Relaxed structures: amorphous SiO2/HfO2 with an oxide layer of 75% Ho and 25% Y

Each slab has the added oxide between SiO2 below and HfO2 above. Learned potentials melted, quenched and relaxed it. DFT then relaxed only its middle, for up to 12 steps.

A slab (Hf24Ho6O108Si24Y2), relaxed in r2SCAN:
164
Lattice="10.5 0 0 0 10.5 0 0 0 30" pbc="T T F"
O 4.485 0.013 5.183
O 4.401 7.62 5.246
O 4.502 2.638 5.73
O 2.312 8.982 5.823
Si 3.951 9.093 5.782
O 3.802 5.15 5.925
Si 5.057 1.201 6.18
O 6.688 1.162 6.345
Si 4.222 6.594 6.527
O 2.048 3.235 6.558
Si 3.596 3.694 6.574
O 0.42 6.954 6.96
Si 1.615 8.083 7.033
O 8.996 0.065 7.232
O 10.227 4.294 7.183
O 4.698 9.013 7.246
O 5.656 6.439 7.269
O 2.917 7.122 7.441
O 8.428 6.353 7.459
Si 7.608 0.792 7.661
O 4.47 0.941 7.697
Si 0.862 3.185 7.658
Si 9.959 5.845 7.699
O 0.477 1.61 7.841
O 0.916 9.347 7.833
Si 10.395 0.1 8.095
O 4.059 3.789 8.121
Si 6.963 6.134 8.161
Si 5.059 10.08 8.394
O 8.03 2.126 8.533
O 6.933 4.547 8.452
O 6.671 10.283 8.56
O 1.39 3.783 9.085
O 10.134 5.674 9.336
Si 7.114 3.208 9.361
Si 4.165 3.275 9.637
O 6.881 6.936 9.583
O 10.082 0.066 9.659
O 5.652 2.631 9.725
O 4.436 10.068 9.856
O 3.226 2.006 10.09
Si 0.652 4.705 10.179
O 4.075 4.688 10.471
O 8.743 8.471 10.553
O 0.792 8.287 10.748
Si 10.065 9.357 10.677
Si 3.632 0.598 10.835
O 7.75 3.348 10.854
O 1.69 5.674 10.887
Si 7.386 7.629 10.989
O 3.392 7.425 11.17
Si 3.224 5.788 11.326
O 2.427 10.099 11.274
O 0.156 3.732 11.377
Si 2.228 8.513 11.624
O 6.339 8.525 11.767
O 8.012 6.583 12.111
O 4.371 1.114 12.17
O 10.103 10.014 12.16
Si 7.673 2.678 12.349
O 8.026 1.103 12.375
O 3.424 5.286 12.841
Si 10.405 4.005 12.969
Y 10.004 7.658 13.015
O 8.854 3.51 13.125
O 1.71 8.153 13.105
Si 9.045 0.178 13.222
O 6.441 3.177 13.268
O 10.417 5.594 13.27
Ho 7.234 5.217 13.597
O 3.889 9.488 13.57
Si 4.285 0.552 13.704
Y 6.074 8.724 13.93
O 8.431 9.299 13.883
O 5.442 6.499 13.969
O 0.763 3.442 14.197
O 5.79 0.554 14.343
Si 4.101 5.607 14.272
O 9.878 0.818 14.424
O 3.439 1.486 14.738
O 10.411 7.745 15.123
O 4.616 4.343 15.155
O 2.942 6.268 15.22
Ho 2.652 8.555 15.185
O 8.476 5.242 15.289
Ho 0.386 5.562 15.488
Ho 1.335 1.77 15.641
Ho 5.551 2.382 15.581
Hf 9.676 9.654 15.829
O 1.263 10.07 15.806
O 4.746 8.811 15.89
O 7.251 7.74 16.101
O 7.8 10.4 16.441
O 1.515 4.145 16.838
Hf 7.72 6.051 16.949
O 10.064 0.932 17.153
O 7.245 2.559 17.215
Ho 3.621 5.08 17.221
Hf 6.181 9.221 17.155
O 4.377 2.902 17.548
O 6.013 5.211 17.542
O 9.816 5.761 17.486
O 10.189 8.852 17.627
O 1.947 1.592 17.762
O 2.435 6.814 17.825
O 5.314 0.399 18.088
Hf 8.363 1.055 18.232
O 2.892 9.806 18.339
Hf 0.888 10.425 18.508
Hf 0.493 4.226 18.584
Hf 6.074 3.322 18.692
O 5.247 8.148 18.722
Hf 3.597 1.261 18.834
O 7.891 6.878 18.832
O 7.612 9.762 18.763
Hf 9.89 7.398 18.937
Hf 3.129 8.023 19.193
O 9.911 2.824 19.395
O 4.226 5.487 19.657
O 9.884 0.132 19.84
O 6.96 1.745 19.785
O 0.331 5.825 19.8
O 1.141 8.584 19.824
O 1.88 3.722 19.934
Hf 6.097 6.459 19.915
O 6.801 4.492 20.04
Hf 6.176 10.104 20.073
O 4.552 2.741 20.215
O 1.882 0.986 20.331
O 4.285 0.151 20.602
O 9.497 7.746 20.886
O 6.701 8.383 20.875
O 3.819 7.791 21.073
Hf 0.597 2.428 21.186
Hf 3.367 4.327 21.239
Hf 0.106 9.506 21.61
Hf 6.014 2.506 21.728
O 6.798 0.421 21.84
Hf 0.253 6.048 21.814
O 6.659 6.18 21.815
O 2.253 5.791 21.985
Hf 3.156 0.7 22.22
O 10.346 4.125 22.266
Hf 8.019 7.743 22.301
O 10.305 0.957 22.363
O 2.404 2.628 22.392
O 5.038 4.252 22.494
O 1.871 9.755 22.523
O 7.826 2.832 22.558
O 0.784 7.666 22.771
Hf 2.876 7.824 22.775
O 8.961 9.423 22.919
O 4.873 1.443 23.044
O 9.082 6.165 23.007
Hf 8.594 1.081 23.478
Hf 5.68 5.965 23.517
O 3.993 9.557 23.475
Hf 5.912 10.008 23.457
O 6.478 8.036 23.627
Hf 8.719 4.208 23.692
O 3.926 6.697 24.019
O 7.064 4.967 24.491
O 7.152 0.389 24.648
O 9.317 2.552 24.597

A slab (Hf24Ho6O108Si24Y2), relaxed in r2SCAN:
164
Lattice="10.5 0 0 0 10.5 0 0 0 29" pbc="T T F"
O 0.985 2.749 5.046
O 1.237 5.369 5.173
O 4.037 5.784 5.244
O 2.121 0.061 5.42
O 10.129 0.573 5.421
O 2.299 7.861 5.398
O 9.185 4.072 5.629
Si 0.334 4.105 5.744
O 6.572 4.59 5.732
Si 2.515 6.272 5.721
O 8.583 8.67 5.726
Si 1.067 1.28 5.755
O 7.373 2.01 5.808
O 6.233 7.219 5.792
Si 5.492 5.781 6.058
Si 7.741 3.559 6.26
Si 1.964 9.177 6.295
Si 9.562 9.841 6.334
O 6.373 9.893 6.265
Si 7.108 8.425 6.424
Si 7.122 0.737 6.823
O 0.416 9.106 6.845
O 1.441 1.63 7.324
O 0.587 4.054 7.344
O 2.531 6.176 7.339
O 8.574 0.166 7.35
O 5.068 5.57 7.618
O 2.905 9.26 7.621
O 7.752 3.458 7.915
O 3.155 3.699 7.889
O 7.347 8.009 7.984
O 6.284 1.317 8.08
Si 1.657 3.068 8.061
Si 3.575 5.255 8.173
Si 7.216 2.383 9.164
Y 2.434 8.105 9.354
O 0.349 8.345 9.433
O 1.145 2.957 9.539
Si 6.91 8.165 9.526
O 8.672 1.724 9.742
O 3.434 5.761 9.7
O 5.696 9.29 9.72
O 6.591 6.651 10.102
O 7.007 3.811 10.207
O 8.222 8.683 10.3
O 6.274 1.55 10.441
Si 9.803 8.667 10.568
Si 5.48 0.153 10.688
O 3.927 0.697 10.925
Si 7.107 5.308 10.895
Si 0.952 3.337 11.063
Si 9.242 1.246 11.183
O 10.042 10.223 11.182
O 0.585 4.902 11.265
O 8.602 5.499 11.484
O 2.472 3.069 11.614
O 2.457 8.63 11.563
O 10.488 2.218 11.672
Ho 3.983 4.79 11.658
O 10.138 7.589 11.784
Si 3.386 1.714 12.133
O 6.099 5.008 12.134
Si 10.057 5.938 12.067
O 6.029 10.065 12.082
O 8.247 1.329 12.4
O 4.587 2.688 12.612
Ho 6.712 2.765 12.594
O 3.195 6.282 12.743
Si 3 7.851 12.91
Ho 0.963 9.963 12.989
O 2.442 0.917 13.116
O 4.376 8.526 13.429
O 10.39 5.83 13.608
Si 5.596 9.576 13.558
O 1.778 8.146 13.968
O 6.88 8.873 14.25
O 5.246 0.399 14.382
O 10.062 9.409 14.589
O 7.244 3.368 14.667
Hf 10.429 7.469 14.836
O 8.495 7.009 15.164
Si 7.206 7.907 15.503
O 9.299 1.642 15.77
Si 7.907 2.45 15.832
O 5.933 6.978 15.838
Hf 4.83 0.469 16.34
O 3.605 1.93 16.348
Ho 6.19 4.887 16.364
O 4.076 5.161 16.393
O 6.71 1.528 16.451
O 1.252 3.742 16.491
O 3.966 9.252 16.565
O 0.334 7.913 16.718
Ho 9.66 10.071 16.735
O 7.571 8.754 16.89
Hf 3.047 3.615 17.121
O 8.047 3.488 17.155
Y 4.064 7.302 17.346
Ho 10.393 2.649 17.604
O 0.879 0.665 17.846
O 6.044 6.091 18.23
O 5.33 3.59 18.295
O 5.483 0.659 18.358
O 8.656 1.09 18.365
O 1.945 6.135 18.356
Hf 6.863 2.174 18.546
O 8.939 6.393 18.517
Hf 0.381 7.435 18.659
Hf 7.304 7.706 18.753
O 9.427 8.975 18.812
O 2.531 3.28 19.047
O 5.222 8.369 18.955
O 10.423 3.873 19.449
O 1.667 8.797 19.353
Hf 1.775 0.189 19.608
Hf 5.605 4.959 19.841
O 7.351 3.729 19.885
Hf 1.866 4.889 19.929
Hf 8.928 5.016 19.996
Hf 5.396 10.053 19.989
Hf 8.803 10.447 20.001
O 7.273 9.069 20.194
O 3.627 0.573 20.376
O 7.017 1.052 20.413
O 3.751 5.689 20.354
O 0.104 0.836 20.491
O 0.195 6.256 20.468
O 7.148 6.279 20.472
O 1.896 4.966 22.106
O 5.405 4.971 22.102
O 8.902 4.971 22.108
O 1.898 10.215 22.104
O 5.407 10.218 22.102
O 8.908 10.218 22.098
O 1.901 2.239 22.304
O 5.403 2.243 22.294
O 8.902 2.245 22.296
O 1.911 7.492 22.301
O 5.41 7.495 22.293
O 8.913 7.492 22.301
Hf 0.149 1.125 22.587
Hf 3.653 1.127 22.59
Hf 7.155 1.127 22.583
Hf 0.16 6.375 22.594
Hf 3.659 6.378 22.588
Hf 7.159 6.378 22.588
Hf 1.901 3.71 23.689
Hf 5.404 3.712 23.683
Hf 8.902 3.711 23.689
Hf 1.911 8.96 23.69
Hf 5.412 8.96 23.684
Hf 8.912 8.963 23.685
O 0.148 2.558 24.116
O 3.655 2.562 24.114
O 7.151 2.561 24.112
O 0.153 5 24.066
O 3.652 5.002 24.055
O 7.15 5.003 24.061
O 0.164 7.808 24.122
O 3.666 7.81 24.116
O 7.159 7.811 24.114
O 0.154 10.249 24.059
O 3.656 10.251 24.058
O 7.164 10.251 24.053

A slab (Hf24Ho6O108Si24Y2), relaxed in r2SCAN:
164
Lattice="10.5 0 0 0 10.5 0 0 0 29" pbc="T T F"
O 5.09 1.649 5.139
O 3.092 10.142 5.122
O 2.459 2.173 5.155
O 7.808 2.2 5.404
O 2.63 7.328 5.429
Si 3.602 1.123 5.625
O 10.441 2.784 5.719
O 6.095 4.151 5.666
O 2.141 4.635 5.813
O 9.418 0.23 5.883
Si 6.279 2.517 5.856
O 0.182 6.115 5.875
Si 3.26 8.761 5.972
Si 1.507 3.139 6.052
Si 9.194 1.832 6.181
Si 1.749 6.162 6.205
O 4.846 8.746 6.196
O 8.343 5.433 6.312
O 9.32 8.074 6.439
O 6.265 6.781 6.612
Si 6.777 5.261 6.656
O 7.219 9.412 6.734
Si 9.443 6.507 6.811
Si 8.832 9.543 6.835
Si 6.088 8.315 7.102
O 3.617 1.126 7.256
O 2.619 8.9 7.45
O 6.202 2.205 7.455
O 1.699 2.822 7.647
O 8.988 1.961 7.806
O 1.749 6.509 7.812
O 6.53 4.688 8.156
Si 3.077 2.262 8.283
O 9.324 9.931 8.334
O 4.138 3.494 8.383
O 9.465 6.393 8.442
Si 5.746 3.326 8.533
Si 2.61 7.685 8.524
O 5.972 8.357 8.735
O 3.969 6.852 8.838
Si 9.435 0.93 8.989
O 0.412 0.855 9.631
O 0.065 4.206 9.673
O 2.767 1.848 9.829
Si 9.746 5.573 9.807
Si 5.064 7.607 9.838
O 1.843 8.34 9.763
O 6.138 2.844 10.06
O 8.468 1.432 10.167
O 4.262 8.832 10.627
Si 1.542 1.186 10.724
O 8.447 5.561 10.819
O 5.704 6.593 10.848
O 0.255 6.407 10.889
Si 7.211 1.972 11.004
Si 2.69 8.88 11.01
Ho 1.441 4.305 11.306
O 2.172 10.347 11.441
O 6.648 0.579 11.651
O 1.028 2.227 11.841
Ho 6.207 4.961 12.037
O 3.595 4.581 12.099
O 2.481 7.754 12.144
O 7.573 3.055 12.163
Hf 9.522 6.279 12.467
O 10.343 4.591 12.837
O 7.651 8.78 12.925
Si 7.483 10.428 12.934
O 8.931 0.571 13.089
O 7.559 6.265 13.218
Y 9.494 2.6 13.464
Si 1.961 7.484 13.623
Si 3.663 4.752 13.712
O 0.378 7.183 13.815
Si 7.162 7.65 14.01
O 5.164 5.146 14.118
O 6.454 0.237 14.156
O 2.667 6.081 14.171
O 2.966 3.536 14.497
O 5.652 7.942 14.503
O 2.431 8.683 14.543
Ho 4.34 9.946 14.619
O 2.375 0.625 15.097
O 8.258 2.481 15.312
O 0.307 3.352 15.293
O 8.18 7.465 15.303
Hf 2.081 2.368 15.859
O 4.958 0.993 16
Y 1.22 5.696 16.014
Hf 6.998 1.006 16.061
Ho 1.184 9.619 16.198
O 8 9.821 16.227
Ho 4.765 6.841 16.302
O 4.15 9.017 16.59
Si 8.068 8.294 16.722
O 3.195 5.231 16.766
O 0.496 1.347 17.039
Hf 9.572 2.927 16.978
O 1.538 7.592 16.983
O 6.683 7.734 17.413
O 3.214 2.338 17.523
O 8.198 1.636 17.588
O 0.919 4.235 17.622
O 9.342 8.152 17.703
Hf 4.232 0.207 17.755
O 8.535 4.431 17.945
O 2.226 10.277 17.965
O 6.203 0.388 18.124
O 5.203 4.094 18.424
Hf 3.226 4.178 18.476
O 4.473 6.777 18.512
Ho 2.626 7.949 18.84
Hf 0.865 0.984 19.155
O 10.004 2.603 19.177
Hf 6.958 4.346 19.163
O 9.626 10.421 19.188
Hf 7.799 0.756 19.29
Hf 5.883 7.905 19.344
O 4.396 9.287 19.334
Hf 0.184 4.561 19.485
O 9.869 6.347 19.628
O 2.066 5.635 19.68
Hf 9.714 8.33 19.724
O 2.015 2.659 19.846
O 6.984 6.179 19.917
O 7.538 9.206 19.892
O 1.187 9.303 19.912
O 7.243 2.556 19.972
O 0.579 0.782 21.517
O 5.828 0.777 21.529
O 0.574 4.278 21.517
O 5.824 4.272 21.531
O 0.576 7.779 21.519
O 5.825 7.768 21.53
O 3.108 0.777 21.713
O 8.356 0.775 21.722
O 3.104 4.281 21.715
O 8.351 4.272 21.73
O 3.105 7.779 21.715
O 8.354 7.774 21.725
Hf 1.99 2.528 21.996
Hf 7.239 2.522 22.017
Hf 1.989 6.029 21.998
Hf 7.239 6.023 22.017
Hf 1.991 9.529 21.999
Hf 7.243 9.524 22.012
Hf 4.574 0.775 23.109
Hf 9.831 0.776 23.108
Hf 4.572 4.276 23.111
Hf 9.831 4.273 23.109
Hf 4.573 7.775 23.111
Hf 9.829 7.775 23.109
O 0.627 2.528 23.474
O 3.427 2.528 23.526
O 5.869 2.522 23.489
O 8.684 2.522 23.542
O 0.625 6.026 23.475
O 3.427 6.029 23.53
O 5.87 6.021 23.489
O 8.685 6.026 23.539
O 0.625 9.531 23.474
O 3.426 9.527 23.533
O 5.869 9.525 23.48
O 8.683 9.527 23.539

A slab (Hf24Ho6O108Si24Y2), relaxed in r2SCAN:
164
Lattice="10.5 0 0 0 10.5 0 0 0 29" pbc="T T F"
O 4.387 8.602 5.257
O 2.157 7.042 5.397
O 7.006 9.18 5.422
O 1.742 9.541 5.475
O 4.971 0.527 5.667
O 9.665 8.575 5.684
Si 2.89 8.423 5.832
Si 5.517 9.542 5.973
O 5.868 2.868 6.111
O 2.182 4.626 6.136
O 10.315 5.756 6.077
O 10.125 0.453 6.204
O 7.888 6.806 6.18
O 8.047 4.34 6.281
Si 8.16 8.385 6.255
Si 0.329 9.527 6.294
O 3.144 2.26 6.42
Si 1.388 6 6.374
Si 4.702 1.822 6.578
O 0.4 2.81 6.595
Si 8.85 5.644 6.745
Si 1.938 3.24 6.899
Si 7.188 3.207 7.003
Si 9.874 1.693 7.176
O 8.286 2.009 7.159
O 3.113 8.473 7.449
O 5.635 9.435 7.587
O 8.072 8.752 7.85
O 0.643 9.047 7.832
O 1.496 6.551 7.905
O 4.987 1.571 8.171
O 8.966 5.626 8.369
Si 1.843 8.073 8.373
O 1.97 3.516 8.484
O 6.578 3.609 8.473
O 10.328 1.296 8.661
Si 6.776 9.222 8.714
O 6.469 7.879 9.578
O 9.435 3.48 9.687
O 7.173 10.451 9.729
Si 4.781 1.797 9.834
Si 6.331 4.274 9.907
Si 9.095 5.048 9.855
O 5.237 5.472 9.866
O 1.503 7.82 9.925
Si 10.131 2.076 10.059
Si 2.116 3.519 10.054
O 4.032 7.986 10.321
O 3.511 2.774 10.38
Si 5.324 7.039 10.388
O 2.11 5.056 10.519
O 5.847 2.869 10.628
O 7.639 4.969 10.591
O 1.018 2.546 10.745
O 10.178 5.917 10.683
Si 1.244 6.432 10.749
O 4.579 0.528 10.778
O 9.294 1.085 10.984
Si 7.949 0.202 11.176
O 8.299 9.22 11.774
O 5.641 7.075 11.979
Ho 4.483 9.164 12.051
O 1.677 6.925 12.177
O 7.111 0.985 12.31
Y 4.158 2.508 12.836
Si 7.902 8.718 13.281
O 2.242 1.902 13.385
O 8.156 7.169 13.542
O 6.276 9.057 13.536
Si 1.903 7.177 13.743
O 4.801 0.632 13.796
O 3.4 7.931 13.786
O 4.448 4.466 14.03
Ho 5.83 6.418 14.055
O 0.64 8.08 14.185
Hf 6.792 0.594 14.28
O 1.449 5.702 14.369
O 8.512 9.803 14.373
Ho 9.656 6.06 14.687
Si 1.769 1.364 14.836
O 7.328 5.177 15.001
O 0.15 1.248 15.153
O 2.229 10.307 15.17
O 7.02 2.467 15.25
Ho 4.24 9.398 15.444
Y 2.967 4.682 15.619
Ho 0.107 9.491 15.61
O 9.371 3.904 15.717
Si 7.754 3.862 15.775
O 2.486 2.437 15.86
O 5.646 7.614 15.898
O 6.019 0.131 16.102
O 9.546 7.432 16.225
O 2.839 6.83 16.332
Ho 9.951 2.147 17.102
Hf 6.242 1.725 17.326
O 7.356 3.712 17.4
O 8.1 1.072 17.524
O 1.106 0.817 17.588
O 3.963 3.898 17.565
O 4.3 1.197 17.724
O 0.993 3.603 17.704
O 4.182 9.055 17.68
Hf 6.049 7.859 17.84
O 0.789 8.617 17.82
O 7.827 8.981 17.834
Hf 2.605 2.22 18.004
Hf 2.699 7.575 18.096
Hf 9.309 7.613 18.155
O 7.438 6.466 18.402
O 4.632 6.623 18.613
O 9.771 5.866 18.949
O 2.244 5.96 19.168
O 6.211 0.94 19.253
Hf 7.854 4.691 19.251
Hf 4.173 4.838 19.296
Hf 0.894 10.19 19.302
Hf 4.366 10.317 19.343
Hf 8.006 10.399 19.301
O 9.754 0.835 19.419
Hf 0.755 4.619 19.367
O 2.6 0.871 19.603
O 6.019 3.963 19.744
O 5.958 8.898 19.736
O 2.587 3.496 19.8
O 9.455 3.535 19.763
O 9.563 8.818 19.811
O 2.623 8.85 19.808
O 0.8 4.783 21.447
O 4.3 4.784 21.448
O 7.802 4.78 21.448
O 0.808 10.034 21.443
O 4.307 10.029 21.444
O 7.801 10.033 21.446
O 0.801 2.258 21.641
O 4.303 2.256 21.634
O 7.798 2.255 21.639
O 0.797 7.506 21.642
O 4.301 7.504 21.644
O 7.805 7.502 21.636
Hf 2.552 3.373 21.927
Hf 6.05 3.375 21.929
Hf 9.549 3.373 21.929
Hf 2.55 8.62 21.927
Hf 6.054 8.621 21.928
Hf 9.55 8.623 21.927
Hf 0.802 0.785 23.027
Hf 4.303 0.785 23.025
Hf 7.8 0.787 23.03
Hf 0.796 6.035 23.032
Hf 4.298 6.035 23.034
Hf 7.801 6.037 23.031
O 2.548 4.739 23.403
O 6.048 4.743 23.404
O 9.549 4.743 23.403
O 2.555 9.989 23.398
O 6.054 9.992 23.4
O 9.555 9.996 23.395
O 2.555 1.931 23.451
O 6.049 1.936 23.457
O 9.549 1.935 23.456
O 2.545 7.181 23.456
O 6.054 7.184 23.455
O 9.547 7.187 23.462

A slab (Hf24Ho6O108Si24Y2), relaxed in r2SCAN:
164
Lattice="10.5 0 0 0 10.5 0 0 0 29" pbc="T T F"
O 1.002 2.716 5.317
O 2.278 7.878 5.339
O 2.104 0.169 5.38
O 9.487 4.816 5.435
O 1.642 5.239 5.446
O 3.65 2.209 5.582
O 10.461 9.365 5.642
Si 2.14 1.703 5.932
Si 0.465 4.179 5.859
Si 1.547 9.244 5.921
O 4.192 6.049 6.024
Si 2.596 6.413 6.044
O 9.032 7.354 6.025
O 7.857 9.764 5.988
O 6.905 5.936 6.082
O 5.622 3.816 6.181
Si 8.516 5.862 6.296
O 6.033 1.217 6.354
Si 4.952 2.414 6.53
Si 9.152 8.893 6.453
Si 5.515 5.344 6.697
Si 6.982 0.121 7.056
O 0.287 3.91 7.45
O 1.738 9.137 7.524
O 2.01 1.713 7.568
O 2.138 6.531 7.599
O 8.753 5.523 7.86
O 6.092 9.52 7.886
O 8.085 0.843 8.04
O 4.447 2.524 8.081
O 9.304 9.105 8.089
O 5.449 5.414 8.333
O 3.814 0.083 8.448
Si 2.284 7.912 8.421
Si 9.769 4.477 8.55
Si 3.244 1.565 8.61
O 3.886 8.082 8.67
Si 4.805 9.402 8.857
Si 9.127 10.462 8.959
O 0.057 0.632 9.418
O 9.461 3.297 9.661
O 0.064 5.379 9.689
Si 5.247 5.276 9.933
O 1.579 7.823 9.863
O 2.868 1.981 10.112
O 3.934 4.379 10.254
O 5.196 9.317 10.433
O 6.704 4.739 10.506
O 8.739 10.125 10.522
O 4.957 6.672 10.719
Si 10.423 4.147 10.751
Si 10.223 0.254 11.019
Si 2.968 3.313 11.057
O 1.391 3.78 11.279
Si 4.705 8.101 11.403
Si 1.485 8.182 11.446
O 0.75 9.621 11.569
Si 7.632 4.761 11.85
O 3.12 8.415 11.905
O 10.093 1.488 12.017
O 9.344 4.509 11.958
O 0.841 7.073 12.407
O 3.617 3.05 12.472
O 7.569 6.231 12.499
O 7.134 3.534 12.766
O 5.424 8.193 12.841
O 7.567 0.24 13.452
Y 8.736 2.049 13.544
Ho 5.164 3.316 13.848
Y 10.309 5.948 13.927
Hf 6.59 6.937 14.085
Ho 3.649 9.306 14.108
O 5.244 5.503 14.326
O 1.585 9.641 14.491
O 4.361 0.81 14.639
Si 7.929 10.122 14.854
O 1.462 4.937 14.994
O 7.965 8.485 15.008
O 9.587 3.69 15.061
O 6.798 2.546 15.2
O 8.192 5.982 15.162
O 9.182 0.464 15.434
O 5.281 8.098 15.365
O 10.497 7.625 15.609
O 2.674 7.692 15.592
Si 1.322 8.628 15.7
Ho 3.436 5.685 15.811
O 4.406 3.465 16.007
O 6.675 10.392 15.983
Hf 7.859 3.91 16.198
Hf 5.085 1.389 16.322
Si 5.918 9.011 16.5
Hf 0.598 3.998 16.582
Hf 8.775 7.311 16.81
O 1.318 9.46 17.134
O 7.092 5.358 17.347
O 9.918 5.541 17.347
O 4.731 9.779 17.304
O 2.188 4.877 17.45
Ho 9.883 0.704 17.49
O 1.04 2.219 17.502
O 8.901 2.851 17.538
O 6.908 8.231 17.478
O 6.269 2.531 17.726
O 3.699 1.75 17.825
O 9.507 8.909 17.97
Hf 4.512 3.615 18.148
O 4.571 5.65 18.186
O 8.333 0.693 19.026
O 2.908 7.893 19.049
O 8.281 6.927 19.121
Hf 1.221 9.043 19.101
Hf 2.117 1.873 19.202
Hf 6.515 5.798 19.184
Hf 7.513 2.462 19.274
Hf 4.398 9.282 19.267
Hf 9.735 5.494 19.377
Ho 2.571 5.728 19.404
Ho 7.748 9.152 19.387
O 2.856 10.463 19.48
O 3.157 3.561 19.61
O 0.469 0.415 19.667
O 8.226 4.291 19.677
O 5.786 0.116 19.828
O 5.793 3.898 19.795
O 0.559 4.078 19.797
O 0.485 7.187 19.797
O 5.676 7.603 19.836
O 7.013 2.135 21.439
O 7.016 5.642 21.442
O 7.014 9.134 21.446
O 1.766 2.139 21.451
O 1.769 5.637 21.458
O 1.766 9.132 21.451
O 4.486 2.128 21.64
O 9.741 2.138 21.641
O 4.491 5.631 21.648
O 9.742 5.634 21.645
O 4.489 9.128 21.646
O 9.741 9.136 21.639
Hf 0.357 0.385 21.931
Hf 5.603 0.38 21.929
Hf 0.359 3.886 21.94
Hf 5.602 3.88 21.923
Hf 0.36 7.385 21.936
Hf 5.608 7.381 21.934
Hf 3.022 2.127 23.036
Hf 8.269 2.135 23.025
Hf 3.025 5.628 23.041
Hf 8.269 5.634 23.028
Hf 3.022 9.127 23.037
Hf 8.272 9.135 23.028
O 1.73 0.384 23.403
O 6.978 0.391 23.397
O 1.73 3.88 23.415
O 6.977 3.887 23.391
O 1.73 7.387 23.413
O 6.979 7.386 23.407
O 4.173 0.377 23.461
O 9.419 0.385 23.454
O 4.173 3.874 23.459
O 9.417 3.883 23.461
O 4.173 7.377 23.464
O 9.419 7.387 23.455

A slab (Hf24Ho6O108Si24Y2), relaxed in r2SCAN:
164
Lattice="10.5 0 0 0 10.5 0 0 0 29" pbc="T T F"
O 3.56 4.599 5.061
O 1.228 3.155 5.264
O 6.222 5.467 5.315
O 5.62 2.829 5.387
O 1.014 5.761 5.414
O 0.452 0.403 5.659
Si 5.069 4.354 5.708
Si 2.032 4.522 5.713
O 8.871 6.285 5.729
O 6.392 0.08 5.772
O 6.923 8.059 5.837
O 0.21 8.219 5.919
Si 7.275 6.494 6.07
Si 0.953 1.858 6.225
Si 10.4 6.647 6.215
Si 6.131 1.59 6.339
Si 10.399 9.663 6.591
Si 7.186 9.444 6.651
O 2.431 1.623 6.834
O 8.786 9.761 6.762
O 7.603 1.926 6.899
O 10.278 2.245 7.279
O 4.848 4.446 7.314
O 2.263 4.556 7.325
O 5.017 1.381 7.493
O 8.531 4.134 7.654
O 7.056 6.276 7.662
Si 8.781 2.547 7.786
O 0.083 6.417 7.825
Si 3.51 1.493 8.027
O 0.661 9.747 8.037
O 6.623 9.384 8.186
Si 3.548 4.322 8.284
Si 7.683 5.137 8.593
O 3.064 0.186 8.836
O 3.448 2.837 8.931
O 0.323 4.07 9.232
Si 10.414 5.65 9.235
Si 1.475 10.475 9.254
O 8.828 2.299 9.443
O 6.786 3.996 9.424
O 3.377 5.336 9.522
O 6.513 1.188 9.615
O 0.848 1.46 9.559
O 8.82 5.773 9.604
Si 6.683 10.034 9.693
Si 10.498 2.722 10.083
Si 7.184 2.563 10.169
O 0.941 6.374 10.294
O 3.326 7.723 10.442
O 5.469 9.313 10.439
O 8.09 9.768 10.44
Si 2.602 6.285 10.606
O 1.312 9.618 10.603
Si 4.571 8.331 11.35
O 10.347 3.037 11.584
O 7.213 2.654 11.709
Si 8.586 9.656 12.024
O 2.587 5.787 12.144
O 5.28 7.108 12.088
Si 1.027 10.182 12.112
O 9.947 0.122 12.184
O 9.163 8.197 12.308
O 3.919 9.34 12.453
O 1.796 0.967 12.583
Y 0.035 6.74 12.835
O 7.474 10.277 12.988
O 9.057 5.264 13.101
O 1.447 8.936 13.182
Ho 4.372 5.761 13.448
Ho 0.231 2.263 13.541
Ho 6.819 1.698 13.557
O 4.729 1.855 13.714
Si 3.036 9.045 13.76
O 6.376 4.533 13.907
Si 8.037 4.525 14.074
O 8.519 2.934 14.211
O 2.235 2.682 14.357
Si 3.412 1.567 14.527
O 3.483 7.686 14.51
O 3.187 10.382 14.729
O 0.096 7.065 14.973
O 10.116 0.782 15.079
O 3.925 5.128 15.562
O 8.095 5.219 15.586
O 10.488 3.773 15.706
Ho 10.434 9.154 16.023
O 3.642 1.769 16.18
Ho 5.964 4.557 16.229
Ho 2.175 3.616 16.37
Hf 9.955 5.737 16.372
Hf 9.388 2.031 16.462
O 7.225 2.361 16.5
O 1.982 9.088 16.695
Y 3.422 7.099 16.794
Hf 3.434 10.447 17.117
O 1.427 5.539 17.241
O 9.183 0.025 17.335
O 9.507 7.559 17.29
O 0.793 2.029 17.377
O 4.661 8.887 17.516
O 5.447 6.145 17.695
O 5.314 3.592 18.043
O 9.037 5.19 18.189
O 5.122 0.689 18.341
Hf 6.603 2.117 18.425
O 8.779 2.264 18.591
O 2.688 3.579 18.578
O 2.401 0.251 18.821
O 2.34 7.315 18.791
Hf 1.483 2.095 19.189
Hf 8.984 7.235 19.206
O 7.593 8.758 19.195
Hf 1.827 5.311 19.273
Hf 5.619 9.499 19.308
Hf 9.005 10.443 19.278
Hf 5.58 5.105 19.381
O 10.335 8.863 19.536
O 0.435 3.713 19.823
Hf 8.932 3.991 19.765
Hf 1.957 8.898 19.802
O 7.117 0.618 19.919
O 6.958 3.552 19.857
O 3.741 5.595 20.045
O 7.362 6.06 20.001
O 0.117 0.876 20.081
O 0.095 6.192 20.053
O 3.895 9.217 20.208
O 1.951 2.274 21.626
O 5.454 2.278 21.623
O 8.945 2.281 21.628
O 1.967 7.524 21.619
O 5.461 7.527 21.619
O 8.953 7.528 21.626
O 1.959 4.996 21.819
O 5.46 4.999 21.822
O 8.959 5.002 21.829
O 1.956 10.248 21.815
O 5.46 10.252 21.814
O 8.958 10.251 21.818
Hf 0.207 0.864 22.109
Hf 3.708 0.866 22.104
Hf 7.208 0.87 22.107
Hf 0.212 6.112 22.109
Hf 3.711 6.115 22.106
Hf 7.208 6.118 22.111
Hf 1.957 3.528 23.212
Hf 5.456 3.528 23.212
Hf 8.955 3.529 23.216
Hf 1.962 8.777 23.204
Hf 5.46 8.78 23.204
Hf 8.959 8.781 23.209
O 0.201 2.232 23.582
O 3.706 2.234 23.579
O 7.2 2.236 23.584
O 0.211 4.674 23.641
O 3.705 4.678 23.637
O 7.206 4.679 23.641
O 0.216 7.483 23.576
O 3.715 7.485 23.577
O 7.205 7.487 23.584
O 0.209 9.923 23.635
O 3.709 9.927 23.629
O 7.211 9.93 23.632
